Relaxed structures from a DFT study of Pt on Si's site at the perfect 60° dislocation in Si (Fd-3m)

They can include metastable forms and reference structures, such as a clean host or a free molecule. Learned potentials proposed many of the starting structures, and made any amorphous part.

The defect in the dipole's cell (PtSi575), relaxed in r2SCAN:
576
Lattice="18.2425 -18.9558 -1.0481 21.6862 18.9558 0.6063 0 0 15.3992" pbc="T T T"
Si 23.816 -0.398 -0.198
Si 25.963 0.426 -0.215
Si 22.1 -3.557 -0.05
Si 17.618 -2.759 -0.067
Si 19.825 -16.2 0.012
Si 22.11 -15.399 0.024
Si 20.046 -6.72 0.046
Si 22.258 -5.921 0.041
Si 15.471 -3.597 0.004
Si 24.311 -2.733 -0.038
Si 15.481 -15.436 0.069
Si 15.636 -13.085 0.136
Si 22.275 -13.03 0.071
Si 17.842 -12.251 0.089
Si 24.548 -12.263 0.11
Si 17.889 -9.891 0.105
Si 24.596 -9.867 0.104
Si 20.1 -9.083 0.079
Si 13.498 -6.837 0.144
Si 26.847 -6.635 0.108
Si 15.638 -5.95 0.084
Si 29.111 -3.307 0.05
Si 11.297 -3.18 0.14
Si 13.539 -9.155 0.174
Si 26.851 -9.061 0.163
Si 29.106 -5.751 0.173
Si 11.341 -9.887 0.343
Si 31.561 -2.644 0.334
Si 10.891 -0.932 0.329
Si 32.231 -0.33 0.444
Si 9.129 -6.145 0.482
Si 38.803 -0.426 0.52
Si 34.507 0.393 0.521
Si 6.915 -6.789 0.606
Si 9.144 -3.859 0.587
Si 34.948 2.728 0.732
Si 4.996 -2.748 0.758
Si 30.795 3.832 0.893
Si 33.025 6.763 0.88
Si 5.438 -0.41 0.971
Si 7.711 0.313 1.038
Si 1.151 0.412 0.978
Si 30.811 6.118 1.001
Si 29.043 0.908 1.142
Si 8.401 2.625 1.133
Si 28.599 9.861 1.142
Si 28.639 3.155 1.336
Si 10.84 3.298 1.339
Si 10.841 5.755 1.294
Si 26.439 6.812 1.336
Si 13.091 9.07 1.317
Si 26.4 9.131 1.309
Si 17.675 5.914 1.432
Si 24.298 5.93 1.391
Si 13.094 6.643 1.36
Si 19.887 6.71 1.43
Si 19.839 9.073 1.404
Si 15.351 9.859 1.381
Si 22.051 9.876 1.378
Si 15.406 12.249 1.384
Si 22.102 12.235 1.4
Si 17.679 13.017 1.424
Si 24.308 13.065 1.352
Si 24.465 15.418 1.423
Si 15.617 2.73 1.492
Si 22.307 2.749 1.534
Si 17.825 3.549 1.51
Si 24.46 3.574 1.466
Si 17.87 15.383 1.489
Si 20.144 16.184 1.492
Si 13.969 -0.455 1.67
Si 20.534 -0.412 1.717
Si 27.179 -0.298 1.738
Si 16.106 0.392 1.657
Si 22.711 0.407 1.723
Si 18.758 -15.4 1.949
Si 18.751 -3.567 1.871
Si 25.543 -3.494 1.917
Si 14.368 -2.807 1.921
Si 20.937 -2.759 1.855
Si 27.786 -2.608 1.949
Si 16.521 -16.24 1.973
Si 18.929 -13.039 2.003
Si 21.168 -12.236 1.996
Si 21.219 -9.868 2.004
Si 16.793 -9.099 2.036
Si 23.457 -9.076 2.019
Si 16.735 -6.745 2.009
Si 23.42 -6.695 1.978
Si 18.919 -5.927 1.963
Si 25.655 -5.878 2.012
Si 12.36 -3.911 2.044
Si 14.574 -12.267 2.069
Si 14.61 -9.93 2.096
Si 27.974 -9.91 2.108
Si 30.232 -6.607 2.134
Si 12.434 -6.193 2.121
Si 32.525 -5.879 2.248
Si 10.237 -9.168 2.306
Si 32.641 -3.493 2.287
Si 31.167 0.701 2.266
Si 10.23 -6.868 2.367
Si 34.994 -2.764 2.355
Si 35.503 -0.433 2.444
Si 8.127 -2.952 2.547
Si 37.773 0.379 2.461
Si 5.869 -5.968 2.554
Si 5.943 -3.64 2.651
Si 33.953 3.607 2.673
Si 10.846 -0.899 2.774
Si 31.749 2.926 2.763
Si 34.055 5.937 2.777
Si 2.194 -0.398 2.904
Si 4.481 0.407 2.94
Si 8.569 -0.669 2.959
Si 4.955 2.745 2.997
Si 29.718 6.818 2.977
Si 29.699 9.122 3.038
Si 7.3 3.47 3.06
Si 7.42 5.862 3.092
Si 27.552 6.04 3.242
Si 9.708 6.609 3.196
Si 11.963 9.913 3.221
Si 25.312 9.931 3.228
Si 12.146 2.63 3.32
Si 14.284 5.883 3.307
Si 16.521 6.692 3.346
Si 23.191 6.724 3.314
Si 16.486 9.071 3.315
Si 23.14 9.079 3.294
Si 18.725 9.858 3.331
Si 18.782 12.225 3.345
Si 25.349 12.258 3.262
Si 21.022 13.027 3.338
Si 25.557 2.792 3.41
Si 14.392 3.5 3.382
Si 21.17 3.56 3.439
Si 27.646 3.715 3.37
Si 21.006 5.917 3.36
Si 21.207 15.387 3.404
Si 23.446 16.219 3.38
Si 12.685 0.31 3.499
Si 18.988 2.75 3.454
Si 17.213 -0.42 3.622
Si 19.376 0.403 3.612
Si 23.92 -0.39 3.671
Si 26.089 0.482 3.672
Si 15.479 -3.602 3.845
Si 22.106 -3.552 3.801
Si 17.622 -2.765 3.783
Si 24.324 -2.737 3.818
Si 19.823 -16.197 3.863
Si 15.464 -15.436 3.905
Si 22.105 -15.393 3.873
Si 22.272 -13.026 3.92
Si 17.839 -12.253 3.936
Si 20.099 -9.084 3.927
Si 20.048 -6.718 3.892
Si 15.637 -5.958 3.939
Si 22.261 -5.919 3.889
Si 11.22 -3.001 3.854
Si 15.629 -13.081 3.974
Si 24.545 -12.261 3.957
Si 17.888 -9.892 3.954
Si 24.593 -9.868 3.953
Si 26.848 -9.066 4.013
Si 13.51 -6.877 4.048
Si 26.838 -6.641 3.965
Si 29.09 -5.755 4.033
Si 29.08 -3.308 3.982
Si 13.542 -9.188 4.054
Si 11.337 -9.912 4.199
Si 31.507 -2.644 4.199
Si 32.056 -0.308 4.213
Si 9.138 -6.1 4.32
Si 34.402 0.404 4.332
Si 6.926 -6.763 4.448
Si 9.137 -3.801 4.412
Si 38.808 -0.432 4.373
Si 5.024 -2.749 4.625
Si 34.922 2.729 4.566
Si 33.014 6.735 4.739
Si 1.136 0.417 4.822
Si 30.801 3.771 4.774
Si 5.54 -0.422 4.861
Si 30.801 6.071 4.865
Si 7.883 0.291 4.976
Si 8.434 2.63 4.994
Si 28.603 9.882 4.987
Si 10.846 5.757 5.149
Si 26.427 6.851 5.131
Si 26.397 9.162 5.129
Si 10.855 3.305 5.199
Si 24.296 5.942 5.235
Si 13.096 6.646 5.211
Si 13.088 9.072 5.168
Si 15.346 9.865 5.229
Si 22.052 9.874 5.228
Si 15.394 12.257 5.231
Si 24.315 13.061 5.213
Si 15.607 2.73 5.34
Si 28.714 2.972 5.326
Si 24.443 3.589 5.319
Si 17.673 5.909 5.283
Si 19.887 6.706 5.283
Si 19.84 9.07 5.255
Si 22.106 12.235 5.252
Si 17.67 13.017 5.27
Si 17.835 15.382 5.324
Si 24.485 15.416 5.288
Si 20.121 16.183 5.331
Si 22.294 2.757 5.374
Si 17.823 3.542 5.36
Si 13.838 -0.5 5.493
Si 20.538 -0.411 5.544
Si 16.003 0.381 5.492
Si 22.7 0.415 5.533
Si 18.743 -3.572 5.718
Si 20.92 -2.76 5.694
Si 27.238 -0.319 5.677
Si 16.505 -16.236 5.816
Si 18.748 -15.404 5.797
Si 21.164 -12.24 5.848
Si 23.413 -6.701 5.831
Si 18.924 -5.93 5.812
Si 12.29 -3.742 5.807
Si 25.528 -3.504 5.786
Si 14.373 -2.81 5.758
Si 18.924 -13.043 5.853
Si 14.591 -12.282 5.925
Si 21.215 -9.871 5.855
Si 16.798 -9.099 5.886
Si 23.453 -9.081 5.87
Si 16.742 -6.744 5.859
Si 12.386 -6.068 5.938
Si 25.648 -5.885 5.871
Si 27.774 -2.634 5.884
Si 14.627 -9.956 5.956
Si 27.974 -9.905 5.96
Si 30.227 -6.598 5.994
Si 10.24 -9.152 6.147
Si 32.52 -5.866 6.098
Si 32.629 -3.476 6.149
Si 10.222 -6.848 6.207
Si 34.984 -2.758 6.202
Si 31.366 0.64 6.234
Si 35.458 -0.422 6.257
Si 37.749 0.382 6.292
Si 5.887 -5.963 6.409
Si 8.19 -2.952 6.421
Si 29.086 0.872 6.413
Si 5.989 -3.631 6.516
Si 33.997 3.613 6.54
Si 31.811 2.922 6.639
Si 34.071 5.94 6.633
Si 2.173 -0.394 6.733
Si 4.442 0.418 6.749
Si 4.953 2.75 6.838
Si 29.709 6.835 6.819
Si 8.77 -0.726 6.917
Si 7.3 3.485 6.901
Si 7.419 5.872 6.938
Si 29.703 9.137 6.88
Si 9.708 6.616 7.045
Si 27.571 3.881 7.135
Si 27.502 6.165 7.059
Si 23.145 9.082 7.146
Si 11.962 9.921 7.074
Si 25.33 9.906 7.087
Si 25.368 12.244 7.118
Si 12.149 2.599 7.179
Si 25.549 2.799 7.245
Si 14.388 3.492 7.236
Si 14.28 5.879 7.159
Si 21.013 5.915 7.211
Si 16.517 6.69 7.195
Si 23.198 6.73 7.165
Si 16.482 9.069 7.16
Si 18.721 9.857 7.178
Si 18.776 12.225 7.19
Si 21.016 13.024 7.184
Si 21.192 15.384 7.241
Si 23.427 16.223 7.217
Si 18.99 2.749 7.305
Si 21.175 3.556 7.292
Si 17.211 -0.417 7.438
Si 12.748 0.283 7.423
Si 19.387 0.402 7.443
Si 23.801 -0.392 7.498
Si 25.941 0.452 7.495
Si 22.065 -3.56 7.638
Si 17.617 -2.76 7.628
Si 24.255 -2.732 7.643
Si 19.823 -16.201 7.711
Si 22.109 -15.4 7.723
Si 20.042 -6.723 7.745
Si 22.252 -5.923 7.74
Si 15.469 -3.598 7.701
Si 15.479 -15.438 7.77
Si 15.634 -13.087 7.836
Si 22.274 -13.031 7.771
Si 17.84 -12.253 7.789
Si 24.547 -12.264 7.81
Si 17.887 -9.893 7.805
Si 24.594 -9.869 7.806
Si 20.097 -9.086 7.779
Si 13.497 -6.839 7.843
Si 26.84 -6.636 7.822
Si 15.637 -5.952 7.783
Si 11.299 -3.18 7.84
Si 13.537 -9.158 7.874
Si 26.849 -9.062 7.866
Si 29.094 -5.744 7.901
Si 29.078 -3.3 7.933
Si 11.338 -9.893 8.043
Si 10.893 -0.932 8.03
Si 31.537 -2.645 8.097
Si 9.13 -6.145 8.182
Si 38.797 -0.426 8.216
Si 32.222 -0.334 8.162
Si 34.499 0.39 8.227
Si 6.916 -6.789 8.305
Si 9.146 -3.859 8.288
Si 34.946 2.725 8.434
Si 4.997 -2.748 8.457
Si 30.79 3.814 8.603
Si 33.021 6.755 8.582
Si 5.439 -0.41 8.67
Si 7.713 0.313 8.739
Si 1.148 0.412 8.676
Si 30.807 6.105 8.705
Si 8.402 2.625 8.834
Si 28.599 9.86 8.842
Si 29.029 0.881 8.863
Si 28.631 3.135 9.036
Si 10.841 3.299 9.041
Si 10.841 5.756 8.995
Si 26.438 6.812 9.035
Si 13.087 9.081 9.02
Si 26.4 9.131 9.009
Si 17.676 5.914 9.13
Si 24.292 5.939 9.091
Si 13.093 6.649 9.062
Si 19.888 6.71 9.129
Si 19.839 9.073 9.101
Si 15.348 9.866 9.076
Si 22.051 9.875 9.076
Si 22.102 12.235 9.097
Si 15.399 12.258 9.075
Si 17.673 13.02 9.116
Si 24.308 13.065 9.05
Si 24.465 15.417 9.12
Si 15.618 2.73 9.191
Si 22.3 2.752 9.234
Si 17.827 3.549 9.209
Si 24.451 3.587 9.165
Si 17.846 15.388 9.167
Si 20.129 16.186 9.178
Si 13.97 -0.455 9.37
Si 20.525 -0.409 9.415
Si 27.14 -0.307 9.441
Si 16.108 0.391 9.356
Si 22.7 0.411 9.42
Si 18.758 -15.399 9.648
Si 18.74 -3.567 9.571
Si 25.453 -3.483 9.587
Si 14.371 -2.807 9.622
Si 20.92 -2.757 9.551
Si 16.522 -16.24 9.673
Si 18.929 -13.039 9.703
Si 21.168 -12.236 9.696
Si 21.217 -9.868 9.704
Si 16.792 -9.1 9.735
Si 23.454 -9.075 9.719
Si 16.733 -6.746 9.709
Si 23.414 -6.696 9.679
Si 18.916 -5.927 9.662
Si 25.643 -5.864 9.715
Si 12.362 -3.911 9.744
Si 14.573 -12.269 9.769
Si 14.609 -9.932 9.796
Si 27.977 -9.899 9.812
Si 12.435 -6.193 9.821
Si 27.651 -2.63 9.807
Si 30.242 -6.577 9.853
Si 32.542 -5.874 9.95
Si 10.237 -9.17 10.006
Si 32.673 -3.496 10.019
Si 31.16 0.675 9.995
Si 10.23 -6.868 10.067
Si 35.013 -2.765 10.056
Si 35.505 -0.434 10.148
Si 8.127 -2.952 10.247
Si 37.774 0.38 10.161
Si 5.868 -5.967 10.253
Si 5.942 -3.64 10.35
Si 33.951 3.599 10.378
Si 10.847 -0.899 10.475
Si 31.749 2.908 10.471
Si 34.054 5.931 10.478
Si 2.194 -0.398 10.601
Si 4.482 0.407 10.638
Si 8.569 -0.669 10.659
Si 4.956 2.747 10.696
Si 29.716 6.817 10.677
Si 29.699 9.122 10.738
Si 7.301 3.472 10.761
Si 7.422 5.867 10.793
Si 27.549 6.04 10.941
Si 9.71 6.614 10.898
Si 11.964 9.925 10.934
Si 25.311 9.931 10.927
Si 12.147 2.63 11.02
Si 14.286 5.884 11.004
Si 16.522 6.694 11.043
Si 23.189 6.726 11.017
Si 16.486 9.073 11.01
Si 23.138 9.081 10.995
Si 18.725 9.859 11.027
Si 18.781 12.227 11.038
Si 25.348 12.258 10.961
Si 21.022 13.027 11.033
Si 25.547 2.807 11.108
Si 14.393 3.499 11.081
Si 21.169 3.561 11.141
Si 27.644 3.712 11.067
Si 21.004 5.919 11.061
Si 21.201 15.387 11.092
Si 23.442 16.219 11.073
Si 12.686 0.309 11.2
Si 18.987 2.75 11.156
Si 17.213 -0.42 11.324
Si 19.376 0.403 11.315
Si 23.905 -0.381 11.369
Si 26.073 0.499 11.366
Si 15.481 -3.602 11.548
Si 22.078 -3.55 11.501
Si 17.625 -2.764 11.488
Si 24.285 -2.732 11.511
Si 19.826 -16.195 11.562
Si 15.464 -15.439 11.605
Si 22.108 -15.389 11.572
Si 22.276 -13.02 11.62
Si 17.839 -12.254 11.636
Si 20.098 -9.084 11.627
Si 20.044 -6.718 11.592
Si 15.637 -5.957 11.639
Si 22.256 -5.917 11.589
Pt 29.16 -3.249 11.572
Si 11.221 -3.001 11.554
Si 15.629 -13.084 11.674
Si 24.552 -12.252 11.657
Si 17.886 -9.892 11.653
Si 24.6 -9.852 11.653
Si 26.86 -9.038 11.713
Si 13.511 -6.877 11.748
Si 26.869 -6.586 11.661
Si 13.542 -9.188 11.754
Si 29.129 -5.652 11.752
Si 11.336 -9.912 11.898
Si 32.055 -0.383 11.922
Si 9.138 -6.1 12.019
Si 31.534 -2.752 11.97
Si 34.398 0.387 12.039
Si 6.925 -6.762 12.146
Si 9.137 -3.801 12.111
Si 38.813 -0.432 12.071
Si 5.021 -2.749 12.323
Si 34.922 2.717 12.267
Si 33.013 6.734 12.439
Si 1.14 0.418 12.521
Si 30.801 3.772 12.471
Si 5.539 -0.422 12.56
Si 30.799 6.072 12.565
Si 7.882 0.291 12.676
Si 8.434 2.631 12.694
Si 28.602 9.884 12.685
Si 10.848 5.759 12.848
Si 26.426 6.851 12.83
Si 26.396 9.163 12.829
Si 10.856 3.306 12.898
Si 24.295 5.942 12.938
Si 13.099 6.644 12.91
Si 13.095 9.071 12.868
Si 15.353 9.862 12.928
Si 22.051 9.876 12.929
Si 15.407 12.251 12.931
Si 24.313 13.061 12.912
Si 15.607 2.729 13.039
Si 28.714 2.973 13.022
Si 24.442 3.586 13.025
Si 17.672 5.91 12.983
Si 19.886 6.707 12.983
Si 19.839 9.072 12.954
Si 22.103 12.237 12.951
Si 17.68 13.014 12.968
Si 17.859 15.379 13.021
Si 24.48 15.417 12.984
Si 20.136 16.181 13.028
Si 22.293 2.757 13.079
Si 17.823 3.543 13.061
Si 13.838 -0.5 13.194
Si 20.539 -0.41 13.25
Si 16.003 0.38 13.193
Si 22.701 0.415 13.239
Si 27.249 -0.324 13.33
Si 18.748 -3.57 13.427
Si 20.928 -2.757 13.41
Si 27.795 -2.67 13.383
Si 16.509 -16.235 13.515
Si 18.752 -15.402 13.497
Si 21.166 -12.237 13.547
Si 23.415 -6.695 13.527
Si 18.925 -5.928 13.514
Si 12.29 -3.742 13.508
Si 25.526 -3.489 13.453
Si 14.373 -2.81 13.46
Si 18.926 -13.041 13.552
Si 14.593 -12.28 13.624
Si 21.216 -9.868 13.553
Si 16.799 -9.097 13.586
Si 23.455 -9.076 13.569
Si 16.743 -6.742 13.56
Si 12.387 -6.067 13.637
Si 25.651 -5.874 13.561
Si 14.628 -9.954 13.655
Si 27.98 -9.895 13.655
Si 30.252 -6.591 13.674
Si 10.24 -9.151 13.846
Si 32.55 -5.872 13.805
Si 32.738 -3.488 13.85
Si 10.222 -6.847 13.906
Si 35.049 -2.763 13.92
Si 31.376 0.639 13.915
Si 35.476 -0.423 13.958
Si 37.76 0.384 13.992
Si 5.885 -5.962 14.109
Si 8.187 -2.952 14.119
Si 29.091 0.867 14.095
Si 5.986 -3.631 14.214
Si 33.999 3.615 14.236
Si 31.814 2.924 14.333
Si 34.073 5.942 14.332
Si 2.174 -0.394 14.433
Si 4.442 0.419 14.448
Si 4.955 2.752 14.537
Si 29.708 6.841 14.516
Si 8.769 -0.727 14.616
Si 7.301 3.487 14.6
Si 7.421 5.877 14.636
Si 29.702 9.142 14.578
Si 9.71 6.62 14.742
Si 27.573 3.884 14.831
Si 27.502 6.167 14.757
Si 23.144 9.082 14.847
Si 11.972 9.92 14.769
Si 25.329 9.907 14.787
Si 25.366 12.245 14.817
Si 12.149 2.599 14.879
Si 25.562 2.785 14.941
Si 14.389 3.489 14.935
Si 14.282 5.875 14.858
Si 21.013 5.916 14.912
Si 16.518 6.688 14.895
Si 23.199 6.728 14.868
Si 16.484 9.067 14.862
Si 18.722 9.857 14.879
Si 18.779 12.223 14.893
Si 21.017 13.024 14.885
Si 21.194 15.384 14.946
Si 23.428 16.223 14.918
Si 18.99 2.75 15.007
Si 21.175 3.557 14.996
Si 17.213 -0.416 15.14
Si 12.747 0.283 15.122
Si 19.389 0.403 15.147
